Relaxed structures from a DFT study of the reaction CuCl* → Cu* + Cl* on Al-terminated θ-CuAl2(001) precovered with 3.4 CH3CH(CH2)CH3 per nm²

They can include metastable forms and reference structures, such as a clean host or a free molecule. Learned potentials proposed many of the starting structures, and made any amorphous part.

A slab (Al64C20Cu24H45), relaxed in rev-vdW-DF2 with the first 48 atoms held:
153
Lattice="12.0884 0 0 0 12.0884 0 0 0 25" pbc="T T F"
Al 3.979 0.957 6
Al 10.023 0.957 6
Al 0.957 2.065 6
Al 7.001 2.065 6
Al 5.088 3.979 6
Al 11.132 3.979 6
Al 2.065 5.088 6
Al 8.11 5.088 6
Al 3.979 7.001 6
Al 10.023 7.001 6
Al 0.957 8.11 6
Al 7.001 8.11 6
Al 5.088 10.023 6
Al 11.132 10.023 6
Al 2.065 11.132 6
Al 8.11 11.132 6
Cu 0 0 7.218
Cu 6.044 0 7.218
Cu 3.022 3.022 7.218
Cu 9.066 3.022 7.218
Cu 0 6.044 7.218
Cu 6.044 6.044 7.218
Cu 3.022 9.066 7.218
Cu 9.066 9.066 7.218
Al 2.065 0.957 8.435
Al 8.11 0.957 8.435
Al 5.088 2.065 8.435
Al 11.132 2.065 8.435
Al 0.957 3.979 8.435
Al 7.001 3.979 8.435
Al 3.979 5.088 8.435
Al 10.023 5.088 8.435
Al 2.065 7.001 8.435
Al 8.11 7.001 8.435
Al 5.088 8.11 8.435
Al 11.132 8.11 8.435
Al 0.957 10.023 8.435
Al 7.001 10.023 8.435
Al 3.979 11.132 8.435
Al 10.023 11.132 8.435
Cu 0 0 9.653
Cu 6.044 0 9.653
Cu 3.022 3.022 9.653
Cu 9.066 3.022 9.653
Cu 0 6.044 9.653
Cu 6.044 6.044 9.653
Cu 3.022 9.066 9.653
Cu 9.066 9.066 9.653
Al 4.012 0.991 10.85
Al 0.953 2.063 10.81
Al 6.956 2.079 10.776
Al 5.054 3.978 10.838
Al 11.133 3.967 10.784
Al 2.041 5.068 10.827
Al 8.089 5.085 10.819
Al 3.949 6.972 10.76
Al 9.976 6.971 10.754
Al 11.175 9.98 10.77
Al 2.118 11.161 10.771
Al 8.137 11.177 10.783
Al 10.062 1.005 10.884
Al 0.999 8.051 10.897
Al 6.987 8.082 10.863
Al 5.053 10.022 10.872
Cu 12.084 0.032 12.14
Cu 9.09 3.026 12.142
Cu 0.017 6.027 12.133
Cu 9.021 9.033 12.116
Cu 3.003 9.053 12.145
Cu 3.011 3.021 12.167
Cu 6.053 6.018 12.154
Cu 5.977 12.079 12.167
Al 2.245 0.739 12.998
Al 0.71 3.77 13.044
Al 6.836 3.797 13
Al 3.752 5.29 13.049
Al 9.877 5.25 12.983
Al 11.11 8.141 13.022
Al 0.894 10.005 13.04
Al 6.93 9.952 13.027
Al 9.967 11.13 13.045
Al 8.092 0.929 13.056
Al 5.038 8.043 13.108
Al 4.879 1.875 13.532
Al 10.941 1.852 13.611
Al 7.947 7.133 13.562
Al 1.858 7.194 13.601
Al 4.163 10.852 13.602
H 10.285 11.505 15.41
C 5.125 1.828 15.53
H 2.385 2.467 15.453
H 8.215 4.53 15.467
C 1.214 7.318 15.522
C 8.218 7.446 15.55
H 0.119 7.473 15.46
C 10.6 1.559 15.585
H 6.207 2.043 15.646
H 9.3 7.695 15.574
H 2.92 9.962 15.558
C 3.865 10.541 15.578
H 0.683 11.948 15.563
H 6.676 10.719 15.658
H 9.594 1.984 15.764
H 1.367 5.169 15.777
H 6 5.748 15.796
H 7.694 8.377 15.824
H 4.991 0.795 15.88
H 4.42 3.807 16.035
H 1.612 8.226 16.014
H 3.589 11.518 16.014
H 11.306 2.221 16.124
H 3.656 6.178 16.056
H 5.047 8.817 16.073
C 10.687 0.14 16.166
H 9.715 5.178 16.177
C 4.323 2.776 16.43
C 8.635 5.042 16.354
C 1.503 6.085 16.393
C 2.838 2.411 16.458
C 4.854 9.821 16.504
C 0.042 11.817 16.453
C 7.918 6.37 16.605
C 6.198 10.54 16.64
C 6.416 6.135 16.745
H 2.702 1.382 16.831
H 0.109 10.763 16.767
C 2.944 6.114 16.894
H 5.884 7.067 16.988
H 2.266 3.082 17.119
H 6.07 11.523 17.121
H 8.756 0.204 17.183
H 8.517 4.357 17.209
H 11.573 5.944 17.226
H 0.464 0.353 17.258
H 6.902 9.958 17.255
C 9.808 12.062 17.41
H 3.192 5.22 17.484
H 6.191 5.401 17.533
H 3.104 6.994 17.536
C 0.528 5.99 17.573
H 8.285 6.756 17.579
H 3.26 9.144 17.847
H 9.857 11.033 17.803
C 4.892 2.759 17.856
H 5.963 3.014 17.861
C 4.244 9.633 17.9
H 10.139 0.66 18.207
H 0.723 5.095 18.186
H 0.627 6.875 18.224
H 4.785 1.751 18.293
H 4.1 10.615 18.382
H 4.366 3.467 18.516
H 4.896 9.03 18.553
